Relaxed structures from a DFT study of the reaction NH3* → NH2* + H* on Ir(111) precovered with 3.1 acac per nm²

They can include metastable forms and reference structures, such as a clean host or a free molecule. Learned potentials proposed many of the starting structures, and made any amorphous part.

A slab (C25H35Ir150O10), relaxed in rev-vdW-DF2 with the first 100 atoms held:
220
Lattice="13.643 0 0 -6.8215 11.8152 0 0 0 30" pbc="T T F"
Ir 1.364 0.788 6
Ir 4.093 0.788 6
Ir 6.821 0.788 6
Ir 9.55 0.788 6
Ir 12.279 0.788 6
Ir 0 3.151 6
Ir 2.729 3.151 6
Ir 5.457 3.151 6
Ir 8.186 3.151 6
Ir 10.914 3.151 6
Ir -1.364 5.514 6
Ir 1.364 5.514 6
Ir 4.093 5.514 6
Ir 6.822 5.514 6
Ir 9.55 5.514 6
Ir -2.729 7.877 6
Ir 0 7.877 6
Ir 2.729 7.877 6
Ir 5.457 7.877 6
Ir 8.186 7.877 6
Ir -4.093 10.24 6
Ir -1.364 10.24 6
Ir 1.364 10.24 6
Ir 4.093 10.24 6
Ir 6.822 10.24 6
Ir 0 0 8.228
Ir 2.729 0 8.228
Ir 5.457 0 8.228
Ir 8.186 0 8.228
Ir 10.914 0 8.228
Ir -1.364 2.363 8.228
Ir 1.364 2.363 8.228
Ir 4.093 2.363 8.228
Ir 6.822 2.363 8.228
Ir 9.55 2.363 8.228
Ir -2.729 4.726 8.228
Ir 0 4.726 8.228
Ir 2.729 4.726 8.228
Ir 5.457 4.726 8.228
Ir 8.186 4.726 8.228
Ir -4.093 7.089 8.228
Ir -1.364 7.089 8.228
Ir 1.364 7.089 8.228
Ir 4.093 7.089 8.228
Ir 6.821 7.089 8.228
Ir -5.457 9.452 8.228
Ir -2.729 9.452 8.228
Ir 0 9.452 8.228
Ir 2.729 9.452 8.228
Ir 5.457 9.452 8.228
Ir 0 1.575 10.456
Ir 2.729 1.575 10.456
Ir 5.457 1.575 10.456
Ir 8.186 1.575 10.456
Ir 10.914 1.575 10.456
Ir -1.364 3.938 10.456
Ir 1.364 3.938 10.456
Ir 4.093 3.938 10.456
Ir 6.822 3.938 10.456
Ir 9.55 3.938 10.456
Ir -2.729 6.301 10.456
Ir 0 6.301 10.456
Ir 2.729 6.301 10.456
Ir 5.457 6.301 10.456
Ir 8.186 6.301 10.456
Ir -4.093 8.665 10.456
Ir -1.364 8.665 10.456
Ir 1.364 8.665 10.456
Ir 4.093 8.665 10.456
Ir 6.821 8.665 10.456
Ir -5.457 11.027 10.456
Ir -2.729 11.027 10.456
Ir 0 11.027 10.456
Ir 2.729 11.027 10.456
Ir 5.457 11.027 10.456
Ir 1.364 0.788 12.684
Ir 4.093 0.788 12.684
Ir 6.821 0.788 12.684
Ir 9.55 0.788 12.684
Ir 12.279 0.788 12.684
Ir 0 3.151 12.684
Ir 2.729 3.151 12.684
Ir 5.457 3.151 12.684
Ir 8.186 3.151 12.684
Ir 10.914 3.151 12.684
Ir -1.364 5.514 12.684
Ir 1.364 5.514 12.684
Ir 4.093 5.514 12.684
Ir 6.822 5.514 12.684
Ir 9.55 5.514 12.684
Ir -2.729 7.877 12.684
Ir 0 7.877 12.684
Ir 2.729 7.877 12.684
Ir 5.457 7.877 12.684
Ir 8.186 7.877 12.684
Ir -4.093 10.24 12.684
Ir -1.364 10.24 12.684
Ir 1.364 10.24 12.684
Ir 4.093 10.24 12.684
Ir 6.822 10.24 12.684
Ir -0.01 0.015 14.922
Ir 10.92 0.008 14.903
Ir -1.361 2.367 14.911
Ir 1.365 2.363 14.907
Ir 4.083 2.351 14.898
Ir 6.825 2.373 14.89
Ir 9.553 2.371 14.903
Ir 2.737 4.743 14.897
Ir 5.463 4.726 14.896
Ir 8.184 4.731 14.895
Ir 10.898 4.732 14.931
Ir 0.008 4.762 14.933
Ir -4.1 7.12 14.939
Ir -1.392 7.079 14.947
Ir 1.365 7.096 14.947
Ir 4.092 7.09 14.896
Ir 6.797 7.087 14.931
Ir -0.011 9.444 14.9
Ir 2.712 9.441 14.895
Ir 8.16 9.439 14.937
Ir -2.745 9.468 14.938
Ir 5.457 9.468 14.922
Ir -4.102 11.814 14.9
Ir -1.372 11.805 14.894
Ir 1.349 11.803 14.881
Ir 8.174 1.521 17.049
Ir 2.726 11.036 17.028
Ir 0.034 1.613 17.101
Ir 5.505 1.586 17.055
Ir 10.918 1.567 17.139
Ir 1.411 3.938 17.078
Ir 4.105 3.88 17.061
Ir 9.566 3.864 17.092
Ir -1.34 3.965 17.06
Ir 5.461 6.206 17.077
Ir -2.764 6.275 17.149
Ir 8.176 6.299 17.089
Ir 6.789 8.648 17.124
Ir -4.105 8.703 17.133
Ir -1.374 8.661 17.089
Ir 1.417 8.685 17.094
Ir 4.087 8.676 17.087
Ir -5.469 11.037 17.091
Ir 5.458 11.042 17.119
Ir -2.663 11.072 17.084
Ir 2.741 1.55 17.223
Ir 6.872 3.92 17.197
Ir 0.015 6.295 17.165
Ir 2.777 6.29 17.213
Ir 0.02 10.988 17.206
O 4.99 6.024 19.049
C 2.878 0.488 19.141
O 9.058 3.675 19.064
C 7.829 4.317 19.13
C 8.108 5.851 19.127
C 3.774 6.688 19.136
C 4.079 8.215 19.123
C -1.041 8.917 19.131
O 1.314 9.234 19.077
C 0.126 9.946 19.138
C -5.123 11.281 19.133
O -2.769 11.569 19.059
O 6.484 8.594 19.242
C 11.092 1.52 19.301
O -0.161 1.84 19.252
O -3.134 6.267 19.276
O -0.171 6.64 19.274
O -4.257 9.003 19.259
O 5.188 11.109 19.28
C -1.315 2.301 19.536
H 7.279 6.372 19.628
H 3.267 8.756 19.632
H -1.919 9.355 19.63
H -6.001 11.71 19.639
H 10.221 2.032 19.725
C 11.206 0.137 19.769
C 9.39 6.136 19.827
C -0.633 7.665 19.827
C 5.374 8.457 19.81
C -4.699 10.033 19.822
H 3.786 2.167 20.136
H 6.828 2.687 20.119
H 2.723 5.093 20.138
H 0.899 11.717 20.099
H 11.278 4.047 20.234
H -0.571 4.225 20.152
C 2.924 1.499 20.275
H 2.001 2.093 20.302
C 6.965 3.771 20.254
H 5.984 4.264 20.258
C 2.936 6.162 20.288
C 0.109 10.972 20.259
H -0.862 11.485 20.283
C -1.402 3.542 20.379
H 1.988 6.707 20.354
H 2.983 10.638 20.715
C 3.59 11.52 20.971
H 3.044 0.977 21.244
H 7.459 3.938 21.232
H 3.489 6.276 21.241
H 0.285 10.474 21.234
H 9.756 0.503 21.339
C 9.373 6.18 21.329
C -0.687 7.636 21.329
C 5.41 8.412 21.314
C -4.7 10.023 21.325
H -1.327 3.233 21.442
H 5.634 7.37 21.605
H 9.344 5.139 21.696
H -0.685 6.604 21.703
H -3.371 6.665 21.725
H 8.464 6.677 21.697
H 0.216 8.149 21.707
H -1.558 8.191 21.704
H -4.701 8.999 21.717
H 6.208 9.057 21.704
H -3.776 10.527 21.659
H -5.547 10.597 21.726
H 4.444 8.683 21.755
H 4.29 11.228 21.772
